Relaxed structures: P42/mnm Bi2MgO6(110) on Fm-3m Na2Se(110)

1 cell of Bi2MgO6(110) on 2 of Na2Se(110), with [1-10] along [001]; the film is strained by −1.3% and −2.4% in the plane and +1.1% along its normal. The learned potential PET-MAD placed the film on the substrate, for up to three pairs of terminations. DFT then relaxed up to 6 Å on each side of the interface, with the rest of the substrate held and the rest of the film rigid, and the same atoms of each slab alone.

The interface (28 Bi, 14 Mg, 32 Na, 84 O and 16 Se atoms), relaxed in r2SCAN+rVV10:
174
Lattice="0 6.7356 0 -9.5255 0 0 0 0 56" pbc="T T F"
Na -9.521 1.824 7.281
Na -4.758 1.824 7.281
Se -7.139 3.365 7.288
Se -2.377 3.365 7.288
Na -9.521 4.904 7.288
Na -4.758 4.904 7.288
Se -4.764 0.001 9.527
Se -0.001 0.001 9.527
Na -7.144 1.697 9.616
Na -2.382 1.697 9.616
Na -7.146 5.037 9.612
Na -2.384 5.037 9.612
Na -4.763 1.684 11.978
Na 0 1.684 11.978
Se -7.144 3.368 11.978
Se -2.381 3.368 11.978
Na -4.763 5.052 11.978
Na 0 5.052 11.978
Se -4.763 0 14.359
Se 0 0 14.359
Na -7.144 1.684 14.359
Na -2.381 1.684 14.359
Na -7.144 5.052 14.359
Na -2.381 5.052 14.359
Na -4.763 1.684 16.741
Na 0 1.684 16.741
Se -7.144 3.368 16.741
Se -2.381 3.368 16.741
Na -4.763 5.052 16.741
Na 0 5.052 16.741
Se -4.763 0 19.122
Se 0 0 19.122
Na -7.144 1.684 19.122
Na -2.381 1.684 19.122
Na -7.144 5.052 19.122
Na -2.381 5.052 19.122
Se -7.144 3.367 21.432
Na -9.475 1.756 21.471
Na -4.812 1.756 21.473
Se -2.381 3.367 21.457
Na -9.475 4.978 21.47
Na -4.813 4.979 21.471
Se -9.339 6.734 23.741
Se -4.947 6.735 23.742
Na -2.376 1.634 23.862
Na -2.381 5.099 23.86
Na -7.144 1.954 24.057
Na -7.144 4.779 24.057
O -2.383 3.367 25.177
O -8.695 3.367 25.269
O -5.596 3.367 25.27
O -7.145 1.33 26.37
O -7.146 5.403 26.371
Bi -8.806 -0.001 26.483
O -3.849 1.289 26.538
O -0.918 1.288 26.533
Bi -4.016 3.367 26.538
Bi -0.75 3.367 26.538
O -3.849 5.445 26.539
O -0.917 5.445 26.537
Bi -5.486 6.734 26.485
Mg -7.146 3.367 26.681
Mg -2.383 6.734 26.883
O -2.383 3.366 27.894
O -8.721 3.365 27.965
O -5.571 3.367 27.965
O -8.737 0.002 28.606
O -5.555 6.734 28.607
O -2.383 0.001 28.766
Mg -7.146 0 29.964
O -7.144 2.017 30.043
O -3.942 2.065 30.036
O -0.827 2.067 30.038
Bi -8.742 3.366 30.042
Bi -5.55 3.369 30.042
Mg -2.383 3.367 29.991
O -7.148 4.718 30.041
O -3.939 4.668 30.036
O -0.825 4.67 30.033
Bi -0.769 0 30.06
Bi -3.997 6.735 30.06
O -8.714 0.022 31.367
O -5.577 6.712 31.368
O -2.382 6.735 31.396
O -5.577 3.346 32.143
O -8.714 3.395 32.142
O -2.384 3.367 32.114
Mg -2.382 0.001 33.479
O -7.139 1.339 33.477
O -3.94 1.296 33.48
O -0.825 1.289 33.477
Mg -7.146 3.366 33.479
Bi -3.98 3.369 33.48
Bi -0.787 3.364 33.478
O -7.15 5.39 33.483
O -3.938 5.444 33.482
O -0.827 5.437 33.482
Bi -8.742 6.733 33.478
Bi -5.546 6.732 33.48
O -5.577 3.344 34.817
O -8.714 3.39 34.816
O -2.382 3.367 34.845
O -8.714 0.027 35.591
O -2.384 -0.001 35.563
O -5.577 6.714 35.592
Bi -3.98 0.001 36.929
O -7.15 2.022 36.932
O -3.938 2.076 36.931
O -0.827 2.069 36.931
Bi -8.742 3.365 36.928
Bi -5.546 3.364 36.929
Mg -2.382 3.369 36.929
O -7.139 4.707 36.926
O -3.94 4.664 36.929
O -0.825 4.657 36.927
Mg -7.146 6.734 36.928
Bi -0.787 6.731 36.928
O -8.714 0.022 38.266
O -5.577 6.712 38.267
O -2.382 6.735 38.294
O -5.577 3.346 39.041
O -8.714 3.395 39.04
O -2.384 3.367 39.012
Mg -2.382 0.001 40.378
O -7.139 1.339 40.376
O -3.94 1.296 40.378
O -0.825 1.289 40.376
Mg -7.146 3.366 40.377
Bi -3.98 3.369 40.378
Bi -0.787 3.364 40.377
O -7.15 5.39 40.381
O -3.938 5.444 40.381
O -0.827 5.437 40.38
Bi -8.742 6.733 40.377
Bi -5.546 6.732 40.378
O -5.577 3.344 41.716
O -8.714 3.39 41.715
O -2.382 3.367 41.744
O -8.714 0.027 42.489
O -2.384 -0.001 42.462
O -5.577 6.714 42.49
O -7.144 2.012 43.818
O -0.838 2.059 43.85
Bi -8.742 3.364 43.849
O -7.147 4.717 43.817
Mg -7.146 6.732 43.768
Bi -3.974 6.733 43.778
Bi -0.792 6.734 43.777
O -3.93 2.057 43.851
Bi -5.55 3.365 43.852
Mg -2.384 3.366 43.891
O -3.929 4.672 43.855
O -0.836 4.675 43.853
O -8.69 0.002 45.136
O -5.601 0 45.136
O -2.383 0.001 45.161
O -8.732 3.364 45.949
O -5.559 3.363 45.952
O -2.382 3.356 46.03
Mg -2.382 6.732 47.138
Bi -8.761 6.728 47.162
Bi -5.529 6.728 47.163
Mg -7.146 3.361 47.396
Bi -3.989 3.362 47.439
Bi -0.774 3.363 47.438
O -3.926 5.486 47.442
O -0.839 5.486 47.441
O -3.931 1.235 47.465
O -0.833 1.236 47.463
O -7.144 1.298 47.562
O -7.143 5.422 47.561
O -8.721 3.375 48.626
O -5.572 3.373 48.626
O -2.382 3.367 48.738

The strained slab of P42/mnm Bi2MgO6(110) alone (28 Bi, 14 Mg and 84 O atoms), relaxed in r2SCAN+rVV10:
126
Lattice="0 6.7356 0 -9.5255 0 0 0 0 38.4" pbc="T T F"
O -2.383 3.385 7.367
O -8.7 3.404 7.512
O -5.591 3.405 7.512
O -3.94 1.234 8.641
O -0.826 1.234 8.642
O -7.146 1.299 8.598
O -7.146 5.416 8.642
Bi -3.995 3.361 8.666
Bi -0.771 3.361 8.666
Mg -7.146 3.356 8.766
O -3.925 5.479 8.762
O -0.841 5.48 8.761
Mg -2.383 0.006 8.983
Bi -8.762 6.727 8.965
Bi -5.53 6.727 8.965
O -2.383 3.321 10.08
O -8.738 3.333 10.194
O -5.553 3.333 10.194
O -8.694 0.025 10.992
O -5.598 0.024 10.993
O -2.383 0.025 10.966
Mg -2.383 3.369 12.209
Bi -3.974 0.003 12.346
Bi -0.792 0.005 12.346
O -7.145 2.018 12.338
O -3.929 2.061 12.31
O -0.839 2.064 12.311
Bi -8.741 3.366 12.273
Bi -5.551 3.366 12.273
O -7.147 4.723 12.301
O -3.93 4.679 12.275
O -0.835 4.683 12.273
Mg -7.146 0.003 12.359
O -8.714 0.025 13.637
O -5.578 6.715 13.638
O -2.383 0.002 13.666
O -5.578 3.349 14.413
O -8.714 3.398 14.412
O -2.384 3.37 14.384
Bi -8.743 0.001 15.749
Mg -2.383 0.004 15.75
O -7.139 1.343 15.747
O -0.825 1.292 15.748
Mg -7.146 3.369 15.749
Bi -0.788 3.367 15.749
Bi -5.547 0 15.75
O -3.941 1.3 15.75
Bi -3.98 3.372 15.75
O -7.15 5.393 15.753
O -3.938 5.447 15.752
O -0.827 5.44 15.752
O -5.578 3.347 17.088
O -8.714 3.393 17.087
O -2.383 3.37 17.116
O -2.384 0.003 17.834
O -8.714 0.03 17.861
O -5.578 6.717 17.862
Mg -7.146 0.002 19.199
Bi -3.98 0.004 19.199
O -7.15 2.025 19.202
O -3.938 2.079 19.202
O -0.827 2.072 19.201
Bi -8.743 3.369 19.198
Bi -5.547 3.368 19.2
Mg -2.383 3.372 19.199
O -7.139 4.71 19.197
O -3.941 4.667 19.199
O -0.825 4.66 19.197
Bi -0.788 6.735 19.198
O -8.714 0.025 20.536
O -5.578 6.715 20.537
O -2.383 0.002 20.565
O -5.578 3.349 21.312
O -8.714 3.398 21.311
O -2.384 3.37 21.283
Bi -8.743 0.001 22.647
Bi -5.547 0 22.649
Mg -2.383 0.004 22.648
O -7.139 1.343 22.646
O -3.941 1.3 22.649
O -0.825 1.292 22.646
Mg -7.146 3.369 22.648
Bi -3.98 3.372 22.649
Bi -0.788 3.367 22.648
O -7.15 5.393 22.652
O -3.938 5.447 22.651
O -0.827 5.44 22.651
O -5.578 3.347 23.986
O -8.714 3.393 23.985
O -2.383 3.37 24.014
O -2.384 0.003 24.732
O -8.714 0.03 24.76
O -5.578 6.717 24.761
Mg -7.147 0 26.038
Bi -3.974 0.001 26.048
Bi -0.792 0.002 26.048
O -7.144 2.015 26.088
O -3.931 2.06 26.122
O -0.839 2.062 26.12
Bi -8.742 3.367 26.119
Bi -5.55 3.368 26.122
O -7.147 4.72 26.087
O -3.929 4.675 26.125
O -0.836 4.678 26.124
Mg -2.384 3.369 26.161
O -8.69 0.005 27.406
O -5.601 0.003 27.407
O -2.383 0.005 27.431
O -8.732 3.367 28.219
O -5.559 3.366 28.222
O -2.382 3.36 28.301
Mg -2.383 0 29.409
Bi -8.761 6.731 29.433
Bi -5.53 6.732 29.433
O -3.931 1.239 29.735
O -0.834 1.239 29.734
Mg -7.146 3.364 29.667
Bi -3.989 3.366 29.709
Bi -0.775 3.366 29.709
O -3.926 5.49 29.712
O -0.839 5.489 29.712
O -7.144 1.301 29.832
O -7.143 5.425 29.831
O -8.721 3.379 30.896
O -5.572 3.377 30.897
O -2.382 3.37 31.008
